Relaxed structures from a DFT study of interstitial H in amorphous InGaZnO4 (cooled at 270 K/ps)

They can include metastable forms and reference structures, such as a clean host or a free molecule. Learned potentials proposed many of the starting structures, and made any amorphous part.

A periodic cell (Ga24HIn24O96Zn24, charge +1), relaxed in HSE06:
169
Lattice="12.8664 0 0 0 12.8664 0 0 0 12.8664" pbc="T T T"
In 7.502 0.404 0.036
O 0.619 6.29 0.003
Zn 2.415 5.581 0.058
O 3.924 6.803 0.15
O 6.691 6.845 0.475
O 9.758 6.712 0.667
Zn 9.652 10.698 0.675
Ga 3.259 8.76 0.846
O 11.744 4.306 0.899
Zn 9.064 3.025 0.995
Zn 10.875 0.556 1.064
O 5.215 1.104 1.059
O 3.878 10.617 1.069
Zn 8.098 8.059 1.165
In 3.619 2.57 1.311
O 8.165 11.753 1.289
Ga 0.336 3.233 1.369
O 5.276 3.969 1.384
O 2.127 4.085 1.374
O 12.651 1.399 1.471
In 0.184 10.103 1.454
O 7.918 1.637 1.722
Zn 4.145 12.498 1.744
O 2.481 0.834 1.76
Ga 10.65 5.564 1.802
O 1.637 8.634 1.792
Zn 5.129 6.341 1.954
Zn 6.259 2.384 2.223
O 11.04 9.924 2.167
O 9.25 4.449 2.348
O 4.251 8.188 2.334
Zn 8.369 12.835 2.81
O 10.379 0.273 2.925
O 8.267 8.507 3.038
In 4.607 10.059 3.111
O 0.437 11.594 3.077
In 0.924 0.879 3.243
Ga 2.307 4.48 3.231
O 11.149 6.7 3.175
O 3.757 5.724 3.314
O 0.665 3.222 3.364
O 1.201 5.931 3.369
O 6.63 6.253 3.389
Zn 11.372 11.539 3.376
Ga 7.886 4.852 3.503
O 5.165 11.987 3.458
In 2.415 7.678 3.597
In 10.251 8.649 3.598
O 3.573 3.068 3.672
O 6.705 3.396 3.802
Zn 5.036 4.502 4.12
Ga 6.971 7.921 4.236
Ga 12.606 6.497 4.298
O 2.943 9.862 4.449
O 8.22 0.493 4.648
O 0.516 8.111 4.711
O 5.671 9.151 4.668
Zn 1.584 11.181 4.663
O 12.36 1.239 4.827
In 10.25 1.275 4.785
O 10.439 10.667 4.796
O 2.212 0.365 4.878
Ga 12.564 3.277 5.04
Zn 3.599 1.758 5.14
O 10.641 3.262 5.082
Zn 7.212 2.132 5.199
O 8.422 5.096 5.205
In 5.876 12.05 5.401
O 12.452 5.155 5.582
O 10.537 8.162 5.608
O 5.547 1.203 5.744
O 3.142 7.475 5.689
H 3.553 6.636 5.911
O 5.528 5.008 5.974
O 7.593 7.601 5.968
Zn 9.123 11.757 6.001
In 4.071 9.372 6.245
O 7.418 10.972 6.155
O 0.291 11.474 6.209
O 1.032 2.756 6.325
Ga 11.233 9.85 6.265
Ga 9.51 4.098 6.394
In 0.773 0.654 6.467
Ga 7.112 5.861 6.508
Zn 1.246 8.055 6.504
O 9.928 0.588 6.799
O 8.207 2.799 6.766
Ga 9.492 7.355 6.879
O 4.477 11.4 6.886
O 3.702 2.598 6.966
Ga 4.585 4.277 7.342
O 12.565 9.242 7.339
Ga 12.298 5.422 7.42
O 8.757 5.691 7.467
In 7.325 9.489 7.532
O 10.299 10.9 7.457
O 2.356 9.473 7.574
In 5.444 1.53 7.85
Ga 2.002 3.282 7.824
O 10.851 4.052 7.752
O 0.723 6.75 7.818
O 5.413 8.835 7.761
Ga 0.932 10.696 7.803
Ga 8.725 1.471 7.943
O 2.975 4.891 7.867
O 11.007 6.716 8.017
O 1.935 12.4 8.132
O 8.979 8.511 8.171
Zn 11.063 12.592 8.176
O 7.223 0.497 8.301
O 12.428 1.206 8.278
O 6.152 6.141 8.289
O 5.646 3.468 8.623
O 0.417 4.227 8.555
Ga 3.698 11.792 8.554
Ga 11.883 2.943 8.831
Ga 5.264 7.588 9.058
In 12.201 8.117 9.066
Zn 9.695 10.276 9.238
O 4.677 0.317 9.282
In 1.965 5.977 9.312
O 9.575 1.798 9.522
O 2.157 2.305 9.452
Ga 6.575 4.807 9.484
In 9.661 5.829 9.461
O 3.539 7.315 9.498
O 7.715 10.363 9.524
Zn 1.172 0.616 9.588
O 0.646 10.327 9.631
O 8.272 4.343 9.788
In 2.479 9.087 9.792
Zn 6.922 12.102 9.756
O 3.637 10.728 10.046
O 10.681 11.986 9.978
O 0.937 7.629 10.312
O 10.949 9.22 10.301
O 11.648 3.09 10.643
O 5.914 8.128 10.71
O 11.294 6.183 10.791
Zn 8.497 2.768 10.896
O 8.682 7.081 10.866
Zn 7.725 8.903 10.899
In 10.923 0.985 10.973
O 5.671 5.264 11.05
O 0.024 0.264 11.062
Ga 2.31 3.049 11.123
O 1.889 4.841 11.053
In 12.206 10.959 11.226
In 4.813 0.801 11.373
O 6.705 1.971 11.462
O 6.333 12.223 11.563
In 12.493 4.737 11.7
O 2.931 0.122 11.776
In 10.472 7.915 11.911
O 3.945 2.768 11.96
Ga 5.441 6.893 11.961
O 2.458 8.963 12.039
Zn 2.902 11.055 11.998
Ga 0.849 7.934 12.164
O 1.01 2.669 12.41
In 5.972 3.685 12.354
Zn 8.28 5.897 12.382
O 8.095 4.028 12.518
O 9.65 1.496 12.563
O 12.273 8.989 12.571
O 8.825 9.192 12.599
In 1.153 0.51 12.849
O 0.994 11.266 12.802
O 11.068 11.816 12.847

A periodic cell (Ga24HIn24O96Zn24, charge +1), relaxed in r2SCAN:
169
Lattice="12.8664 0 0 0 12.8664 0 0 0 12.8664" pbc="T T T"
In 7.372 0.405 0.005
O 0.556 6.31 0.029
Zn 2.366 5.629 0.093
O 3.876 6.86 0.11
O 0.875 11.329 0.058
O 6.665 6.859 0.439
O 9.708 6.712 0.641
Zn 9.608 10.737 0.628
O 11.667 4.326 0.889
Ga 3.285 8.741 0.882
O 5.146 1.161 1.048
Zn 8.994 3.041 0.988
Zn 10.734 0.621 1.08
Zn 8.084 8.081 1.125
O 3.826 10.702 1.077
O 8.082 11.75 1.248
In 3.54 2.658 1.365
Ga 0.249 3.289 1.423
O 5.203 4.051 1.35
O 2.023 4.182 1.434
O 12.537 1.45 1.508
In 0.203 10.034 1.554
O 2.414 0.876 1.729
O 7.841 1.647 1.694
Ga 10.608 5.591 1.799
Zn 4.128 12.58 1.835
Zn 5.167 6.325 1.893
O 1.701 8.589 1.894
O 10.983 9.977 2.086
Zn 6.196 2.416 2.2
O 9.22 4.454 2.34
O 4.42 8.253 2.277
Zn 8.223 12.837 2.783
O 10.257 0.244 2.933
O 8.254 8.517 3
O 11.151 6.746 3.131
In 4.745 10.139 3.073
O 0.421 11.599 3.089
O 3.723 5.799 3.231
In 0.856 0.892 3.252
Ga 2.199 4.59 3.301
Zn 11.343 11.572 3.321
O 0.567 3.316 3.391
O 6.607 6.258 3.379
O 5.335 12.068 3.386
Ga 7.854 4.855 3.489
In 10.239 8.682 3.59
O 3.481 3.157 3.684
O 6.615 3.447 3.745
O 1.213 6.103 3.703
In 2.633 7.712 3.704
Zn 4.965 4.584 4.116
Ga 6.981 7.916 4.218
O 3.022 9.967 4.327
Ga 12.475 6.625 4.429
O 8.02 0.566 4.591
Zn 1.645 11.221 4.636
O 5.715 9.162 4.654
In 10.129 1.192 4.839
O 12.289 1.201 4.83
O 10.68 10.52 4.768
O 2.187 0.403 4.854
O 0.118 8.366 4.918
Zn 3.572 1.789 5.121
O 10.566 3.19 5.136
Ga 12.469 3.277 5.063
Zn 7.13 2.274 5.194
O 8.367 5.027 5.21
In 6.19 12.186 5.332
O 12.283 5.17 5.609
O 10.516 8.051 5.605
O 5.495 1.282 5.693
O 3.044 7.645 5.776
O 5.539 4.898 5.964
O 7.565 7.575 5.967
O 7.64 10.882 6.027
Ga 11.745 9.59 6.074
Zn 9.449 11.35 6.104
In 4.113 9.396 6.174
O 0.396 11.382 6.204
O 0.96 2.788 6.321
Ga 9.465 4.066 6.434
In 0.745 0.659 6.482
Ga 7.072 5.833 6.496
Zn 1.322 7.869 6.496
O 4.718 11.432 6.726
O 9.877 0.344 6.788
O 8.222 2.7 6.765
Ga 9.455 7.343 6.893
O 3.613 2.587 6.96
Ga 4.52 4.271 7.327
O 10.733 10.633 7.416
Ga 12.246 5.328 7.461
O 8.707 5.66 7.476
O 0.086 9.146 7.484
In 7.304 9.507 7.487
In 5.361 1.496 7.805
O 10.77 4.014 7.841
O 0.698 6.633 7.847
O 5.402 8.892 7.792
Ga 8.693 1.312 7.902
Ga 1.939 3.245 7.861
O 2.758 9.975 7.879
Ga 1.025 10.766 7.89
O 2.94 4.839 7.961
O 10.969 6.678 8.002
O 1.99 12.511 8.098
Zn 11.178 12.451 8.133
O 7.138 0.398 8.195
O 12.359 1.155 8.226
O 8.934 8.493 8.199
O 6.101 6.114 8.266
Ga 3.735 11.661 8.31
O 5.588 3.431 8.613
O 0.352 4.141 8.616
Ga 11.833 2.841 8.868
Ga 5.26 7.583 9.02
In 12.192 7.989 9.071
Zn 9.762 10.183 9.133
O 4.602 0.208 9.197
In 1.99 5.997 9.354
O 9.46 1.663 9.52
O 2.141 2.277 9.495
Ga 6.53 4.767 9.462
In 9.664 5.713 9.454
O 3.541 7.373 9.537
O 7.746 10.39 9.489
Zn 6.918 12.113 9.725
Zn 1.432 0.445 9.792
O 8.218 4.28 9.796
O 0.855 10.554 9.778
In 2.522 9.156 9.918
O 10.664 11.879 9.909
O 3.901 10.733 10.23
O 0.971 7.688 10.33
O 11.019 9.189 10.288
H 4.798 10.486 10.504
O 11.5 3.054 10.664
O 11.334 6.188 10.741
O 5.907 8.18 10.682
O 8.684 7.043 10.835
Zn 7.774 8.879 10.808
Zn 8.459 2.71 10.903
O 12.835 0.28 11.042
In 10.811 0.859 10.978
O 5.601 5.28 11.012
Ga 2.249 3.075 11.13
O 1.867 4.875 11.096
In 12.19 10.954 11.246
In 4.683 0.777 11.274
O 6.6 1.939 11.403
O 6.206 12.178 11.505
O 2.722 0.113 11.58
In 12.455 4.68 11.691
Ga 5.413 6.918 11.92
In 10.467 7.902 11.899
O 3.861 2.734 11.98
O 2.403 9.052 12.117
Ga 0.816 7.942 12.18
In 5.884 3.669 12.313
Zn 2.763 11.134 12.275
O 0.922 2.748 12.432
Zn 8.232 5.881 12.35
O 9.521 1.54 12.526
O 7.997 4.024 12.516
O 8.818 9.204 12.547
O 12.261 9.017 12.608
O 10.912 11.969 12.719
In 1.007 0.584 12.861

A periodic cell (Ga24HIn24O96Zn24, charge +1), relaxed in HSE06:
169
Lattice="12.8664 0 0 0 12.8664 0 0 0 12.8664" pbc="T T T"
In 7.015 0.296 0.119
Zn 2.367 5.631 0.085
O 3.868 6.884 0.087
O 0.809 11.358 0.107
O 6.658 6.851 0.45
O 9.717 6.698 0.634
Zn 9.553 10.77 0.578
O 11.722 4.367 0.896
Ga 3.282 8.726 0.876
Zn 9.003 3.029 0.976
Zn 10.758 0.651 1.058
O 5.144 1.105 1.105
Zn 8.103 8.061 1.133
O 3.82 10.686 1.124
O 7.994 11.731 1.237
O 5.193 3.979 1.333
In 3.538 2.634 1.36
Ga 0.266 3.294 1.434
O 2.045 4.172 1.426
O 12.576 1.458 1.521
O 7.82 1.613 1.616
In 0.176 10.014 1.564
O 2.415 0.873 1.728
Ga 10.614 5.587 1.801
Zn 5.197 6.36 1.918
O 1.698 8.597 1.884
Zn 4.076 12.567 1.916
O 10.983 9.953 2.101
Zn 6.227 2.439 2.202
O 9.233 4.444 2.341
O 4.404 8.243 2.279
Zn 8.274 0 2.743
O 10.279 0.251 2.924
O 8.274 8.496 3.012
O 11.151 6.735 3.139
In 4.731 10.109 3.095
O 0.417 11.589 3.093
O 3.749 5.789 3.224
In 0.851 0.87 3.251
Ga 2.226 4.584 3.287
Zn 11.336 11.554 3.316
O 0.587 3.322 3.394
O 6.64 6.247 3.388
O 5.316 12.028 3.41
Ga 7.886 4.849 3.511
In 10.249 8.67 3.605
O 3.497 3.153 3.674
O 1.237 6.099 3.675
In 2.644 7.698 3.692
O 6.651 3.445 3.758
Zn 4.984 4.573 4.126
Ga 7.005 7.904 4.232
O 3.015 9.948 4.332
Ga 12.5 6.604 4.404
O 8.053 0.558 4.573
O 5.716 9.129 4.643
Zn 1.631 11.202 4.642
O 2.187 0.404 4.84
In 10.149 1.189 4.841
O 12.3 1.2 4.827
O 10.66 10.524 4.772
O 0.077 8.342 4.923
Zn 3.56 1.805 5.131
Ga 12.495 3.267 5.066
Zn 7.156 2.244 5.195
O 10.589 3.175 5.153
O 8.398 5.019 5.229
In 6.17 12.169 5.328
O 12.316 5.165 5.6
O 10.468 8.079 5.627
O 5.511 1.261 5.694
O 3.02 7.639 5.753
O 5.557 4.904 5.97
O 7.577 7.553 5.972
Ga 11.686 9.581 6.093
O 7.611 10.901 6.066
Zn 9.425 11.369 6.095
In 4.11 9.361 6.172
O 0.385 11.393 6.207
O 0.993 2.764 6.315
Ga 9.48 4.051 6.447
In 0.754 0.648 6.474
Ga 7.087 5.823 6.505
Zn 1.299 7.897 6.487
O 4.709 11.393 6.699
O 9.858 0.362 6.794
O 8.228 2.697 6.783
O 3.651 2.635 6.946
Ga 9.434 7.345 6.919
Ga 4.559 4.312 7.361
Ga 12.258 5.354 7.446
O 10.695 10.65 7.416
O 8.705 5.654 7.502
O 0.035 9.158 7.482
In 7.298 9.529 7.52
O 5.428 8.826 7.737
In 5.39 1.529 7.781
Ga 1.978 3.254 7.846
O 10.791 4.025 7.837
O 2.715 9.94 7.835
Ga 8.69 1.319 7.933
O 0.701 6.656 7.854
Ga 1.011 10.755 7.88
O 2.976 4.843 8.009
O 10.969 6.682 8.014
O 1.978 12.492 8.076
Zn 11.161 12.467 8.129
O 7.13 0.419 8.247
O 12.363 1.162 8.204
O 8.908 8.5 8.214
O 6.075 6.079 8.277
Ga 3.732 11.657 8.265
O 5.619 3.43 8.626
O 0.391 4.159 8.555
Ga 11.904 2.864 8.831
Ga 5.256 7.578 9.017
O 4.516 0.29 9.117
In 12.194 7.995 9.077
Zn 9.774 10.197 9.143
In 2.002 6.031 9.348
O 2.124 2.274 9.491
Ga 6.557 4.765 9.482
In 9.685 5.691 9.463
O 3.538 7.406 9.541
O 7.764 10.398 9.513
O 9.426 1.644 9.568
Zn 1.423 0.422 9.77
O 8.236 4.274 9.849
O 0.849 10.565 9.776
Zn 6.927 12.103 9.754
In 2.546 9.205 9.912
O 10.686 11.906 9.915
O 4.024 10.692 9.957
O 0.987 7.727 10.313
O 11.022 9.186 10.292
O 11.58 3.083 10.615
H 4.761 10.897 10.555
O 11.343 6.192 10.746
O 5.944 8.11 10.668
O 8.712 7.019 10.841
Zn 7.779 8.847 10.801
O 12.84 0.288 11.049
In 10.844 0.909 10.966
Zn 8.456 2.678 10.974
O 5.603 5.244 11.03
In 4.591 0.814 11.144
Ga 2.223 3.089 11.113
O 1.856 4.882 11.074
In 12.173 10.975 11.247
O 6.573 1.859 11.458
O 5.999 12.125 11.452
O 2.708 0.039 11.582
In 12.459 4.701 11.697
Ga 5.419 6.892 11.922
In 10.469 7.898 11.896
O 3.838 2.7 11.96
O 2.417 9.107 12.106
Ga 0.822 7.975 12.151
In 5.872 3.627 12.302
O 0.939 2.747 12.439
Zn 8.231 5.863 12.354
Zn 2.684 11.141 12.414
O 7.946 4.012 12.539
O 8.819 9.188 12.547
O 9.753 1.715 12.556
O 12.262 9.023 12.599
O 10.881 11.968 12.713
In 1.002 0.604 12.852
O 0.583 6.342 12.863

A periodic cell (Ga24HIn24O96Zn24, charge -1), relaxed in r2SCAN:
169
Lattice="12.8664 0 0 0 12.8664 0 0 0 12.8664" pbc="T T T"
O 0.632 6.358 0.014
Zn 2.417 5.624 0.08
O 4.028 6.64 0.082
In 7.229 0.146 0.156
H 10.305 2.106 0.335
O 6.77 6.842 0.398
O 9.753 6.648 0.636
Zn 9.664 10.754 0.668
O 11.76 4.406 0.947
Ga 3.286 9.073 0.925
O 5.192 1.136 1.03
Zn 9.047 2.971 1.032
Zn 3.817 12.611 0.969
Zn 8.165 8.047 1.114
Zn 10.746 0.759 1.224
O 3.977 10.777 1.229
O 8.05 11.535 1.341
O 5.273 3.993 1.406
O 2.042 4.194 1.446
In 3.584 2.679 1.456
Ga 0.289 3.308 1.464
In 0.207 10.066 1.504
O 7.911 1.5 1.632
O 12.595 1.467 1.584
O 2.378 0.967 1.705
Zn 5.158 6.43 1.824
Ga 10.637 5.582 1.85
O 1.734 8.717 1.922
O 11.015 9.967 2.077
Zn 6.287 2.338 2.164
O 4.438 8.343 2.199
O 9.229 4.441 2.346
O 10.205 0.137 2.95
Zn 8.001 12.63 2.911
O 8.311 8.465 2.996
In 4.933 10.297 3.063
O 0.467 11.592 3.057
O 3.745 5.835 3.175
O 11.173 6.746 3.181
In 0.926 0.877 3.257
Ga 2.212 4.647 3.3
O 6.607 6.249 3.319
Zn 11.396 11.565 3.33
O 0.598 3.377 3.419
Ga 7.84 4.847 3.459
O 6.019 11.98 3.467
In 2.748 7.769 3.649
In 10.272 8.682 3.631
O 3.488 3.193 3.713
O 6.633 3.409 3.705
O 1.26 6.183 3.688
Zn 5.008 4.612 4.02
Ga 7.018 7.884 4.212
O 3.18 10.063 4.312
Ga 12.531 6.642 4.457
O 8.078 0.635 4.646
O 5.732 9.104 4.611
Zn 1.683 11.157 4.61
O 2.245 0.373 4.844
In 10.148 1.198 4.766
O 12.318 1.177 4.78
O 10.727 10.507 4.764
O 0.118 8.385 4.971
Zn 3.586 1.801 5.146
O 10.609 3.193 5.125
Ga 12.504 3.285 5.068
Zn 7.15 2.301 5.19
O 8.326 4.961 5.19
In 6.288 12.203 5.484
O 12.332 5.178 5.619
O 5.535 1.289 5.75
O 3.061 7.673 5.72
O 10.495 8.097 5.667
O 5.481 4.987 5.886
O 7.604 7.507 5.924
Ga 11.793 9.593 6.106
Zn 9.516 11.304 6.1
In 4.192 9.389 6.156
O 7.702 10.895 6.195
O 0.42 11.288 6.154
O 0.98 2.748 6.287
In 0.765 0.594 6.411
Ga 9.482 4.091 6.403
Ga 7.066 5.81 6.493
Zn 1.375 7.906 6.531
O 9.961 0.296 6.682
O 8.267 2.706 6.744
Ga 9.372 7.413 6.925
O 4.83 11.383 6.866
O 3.582 2.562 6.953
Ga 4.47 4.241 7.195
O 10.787 10.64 7.442
Ga 12.249 5.308 7.48
O 8.731 5.661 7.454
O 0.085 9.124 7.556
Ga 8.81 1.303 7.794
O 10.759 4.058 7.818
O 0.727 6.598 7.846
O 5.446 8.811 7.787
O 2.72 9.848 7.752
In 7.223 9.773 7.804
In 5.474 1.499 7.852
Ga 1.896 3.212 7.866
O 2.923 4.796 7.938
Ga 1.052 10.722 7.909
O 10.962 6.699 8.008
O 1.952 12.452 8.053
O 12.49 1.123 8.188
Zn 11.17 12.505 8.163
O 6.226 6.049 8.271
O 8.827 8.541 8.253
O 7.291 0.47 8.368
O 5.679 3.477 8.356
Ga 3.737 11.652 8.402
O 0.29 4.05 8.617
Ga 11.629 2.76 8.9
Ga 5.395 7.491 9.013
O 4.426 0.363 9.116
O 10.022 1.636 9.116
In 12.239 7.913 9.114
Zn 9.84 10.136 9.13
In 2.03 5.964 9.346
Ga 6.582 4.626 9.437
In 9.706 5.628 9.43
Zn 1.089 0.597 9.519
O 2.144 2.258 9.535
O 3.672 7.236 9.539
O 7.892 10.506 9.699
O 8.295 4.128 9.762
In 2.733 9.062 9.794
O 0.924 10.577 9.855
O 10.708 11.828 9.927
O 3.757 10.804 10.083
Zn 7.408 12.364 10.103
O 1.102 7.719 10.292
O 11.063 9.142 10.302
O 6.032 8.139 10.647
O 11.416 3.072 10.738
O 11.429 6.189 10.698
O 6.195 2.331 10.855
Zn 8.182 2.575 10.877
O 8.762 6.932 10.857
Zn 7.867 8.839 10.853
O 12.799 0.329 11.028
In 10.665 0.794 11.048
O 5.718 5.281 10.956
In 4.641 0.914 11.102
O 1.824 4.868 11.077
Ga 2.189 3.074 11.166
In 12.168 10.938 11.233
O 8.578 0.762 11.396
Zn 2.422 11.169 11.497
O 6.065 12.315 11.52
In 12.464 4.665 11.717
Ga 5.499 6.897 11.884
In 10.535 7.833 11.905
O 2.911 0.12 11.995
O 3.746 2.801 12.095
Ga 0.936 7.972 12.147
O 2.513 9.053 12.108
In 5.775 3.706 12.314
O 0.837 2.781 12.44
Zn 8.272 5.746 12.36
O 7.964 3.864 12.55
O 12.327 9.005 12.581
O 8.937 9.178 12.551
In 0.953 0.619 12.849
O 0.861 11.341 12.822
O 10.88 12.134 12.775

A periodic cell (Ga24HIn24O96Zn24, charge -1), relaxed in r2SCAN:
169
Lattice="12.8664 0 0 0 12.8664 0 0 0 12.8664" pbc="T T T"
O 0.606 6.341 0.035
Zn 2.407 5.644 0.107
O 3.955 6.83 0.115
In 7.263 0.155 0.162
H 10.317 2.095 0.354
O 6.737 6.823 0.425
O 9.733 6.641 0.648
Zn 9.691 10.745 0.669
Ga 3.353 8.845 0.876
Zn 9.062 2.965 1.041
O 11.755 4.378 0.956
O 5.207 1.151 1.078
Zn 8.15 8.041 1.126
O 3.941 10.686 1.106
Zn 3.884 12.587 1.077
Zn 10.776 0.746 1.23
O 5.27 4.028 1.411
O 8.08 11.541 1.351
In 3.594 2.674 1.462
Ga 0.3 3.295 1.467
O 2.055 4.197 1.454
In 0.266 10.036 1.515
O 12.625 1.449 1.582
O 7.917 1.506 1.648
O 2.412 0.947 1.751
Ga 10.629 5.563 1.844
Zn 5.203 6.398 1.867
O 1.775 8.634 1.898
O 11.053 9.951 2.076
Zn 6.299 2.348 2.195
O 4.495 8.319 2.258
O 9.227 4.431 2.365
Zn 8.022 12.633 2.912
O 10.227 0.134 2.961
O 8.306 8.47 3.005
In 4.9 10.285 3.024
O 0.481 11.583 3.055
O 3.754 5.827 3.18
O 11.169 6.724 3.168
In 0.93 0.875 3.272
Ga 2.22 4.63 3.315
Zn 11.409 11.546 3.322
O 0.6 3.37 3.425
O 6.623 6.256 3.361
O 5.958 11.99 3.431
Ga 7.854 4.853 3.492
In 10.28 8.665 3.608
O 3.499 3.192 3.727
O 6.638 3.419 3.728
O 1.274 6.157 3.726
In 2.749 7.757 3.659
Zn 5.007 4.61 4.056
Ga 7.011 7.914 4.233
O 3.169 10.067 4.295
Ga 12.522 6.619 4.444
O 8.075 0.619 4.644
O 5.745 9.162 4.625
Zn 1.69 11.175 4.618
In 10.152 1.19 4.779
O 12.323 1.193 4.791
O 10.704 10.5 4.754
O 2.25 0.384 4.862
O 0.097 8.376 4.902
O 10.601 3.186 5.148
Ga 12.497 3.288 5.078
Zn 3.595 1.803 5.163
Zn 7.151 2.287 5.202
O 8.332 4.979 5.223
In 6.254 12.183 5.456
O 12.31 5.178 5.633
O 3.071 7.688 5.723
O 10.479 8.076 5.652
O 5.535 1.284 5.758
O 5.479 4.987 5.916
O 7.586 7.523 5.947
Ga 11.758 9.562 6.066
O 0.405 11.333 6.129
Zn 9.511 11.3 6.107
In 4.186 9.42 6.159
O 7.691 10.92 6.206
O 0.977 2.768 6.307
In 0.769 0.62 6.428
Ga 9.474 4.091 6.425
Ga 7.051 5.829 6.525
Zn 1.363 7.872 6.482
O 9.961 0.291 6.7
O 8.263 2.699 6.754
Ga 9.362 7.421 6.934
O 4.815 11.409 6.876
O 3.582 2.567 6.971
Ga 4.469 4.243 7.23
O 0.097 9.102 7.445
O 10.792 10.62 7.439
Ga 12.235 5.328 7.5
O 8.71 5.679 7.485
O 2.722 9.903 7.748
Ga 8.806 1.296 7.808
O 10.746 4.078 7.842
O 0.722 6.608 7.837
O 5.437 8.833 7.79
In 7.217 9.782 7.807
Ga 1.022 10.731 7.845
In 5.468 1.492 7.863
Ga 1.888 3.227 7.888
O 2.922 4.802 7.969
O 10.957 6.726 8.034
O 1.928 12.466 8.067
O 12.47 1.136 8.203
Zn 11.188 12.483 8.156
O 6.176 6.074 8.303
O 8.826 8.562 8.253
O 7.285 0.476 8.393
O 5.672 3.476 8.395
Ga 3.704 11.65 8.429
O 0.28 4.067 8.64
Ga 11.615 2.767 8.912
Ga 5.335 7.532 9.031
O 4.423 0.356 9.135
O 9.984 1.677 9.146
In 12.236 8.007 9.07
Zn 9.83 10.154 9.146
In 9.684 5.66 9.449
In 2.008 5.979 9.358
Zn 1.09 0.606 9.53
Ga 6.544 4.66 9.471
O 3.605 7.308 9.53
O 2.141 2.27 9.553
O 0.778 10.444 9.716
O 7.882 10.509 9.711
O 8.259 4.172 9.8
In 2.602 9.118 9.802
O 10.726 11.835 9.926
O 3.686 10.818 10.131
Zn 7.408 12.368 10.12
O 1.03 7.681 10.304
O 11.03 9.135 10.315
O 6.003 8.151 10.669
Zn 8.206 2.569 10.845
O 11.446 3.021 10.762
O 11.371 6.144 10.75
O 6.217 2.311 10.881
O 8.721 6.954 10.874
Zn 7.848 8.849 10.866
O 12.834 0.296 11.044
O 5.649 5.286 11.001
In 10.69 0.789 11.055
In 4.653 0.908 11.119
O 1.85 4.884 11.106
Ga 2.209 3.089 11.183
In 12.218 10.94 11.23
O 8.597 0.76 11.406
O 6.076 12.306 11.551
In 12.457 4.647 11.727
Zn 2.716 11.078 11.835
Ga 5.475 6.916 11.908
In 10.518 7.829 11.911
O 2.98 0.114 12.084
O 3.766 2.8 12.108
Ga 0.889 7.949 12.149
O 2.474 9.025 12.097
In 5.807 3.685 12.335
Zn 8.266 5.744 12.366
O 0.864 2.765 12.455
O 7.981 3.861 12.559
O 12.314 9.011 12.59
O 8.922 9.176 12.573
O 0.91 11.314 12.834
O 10.903 12.128 12.777
In 1.003 0.59 12.86
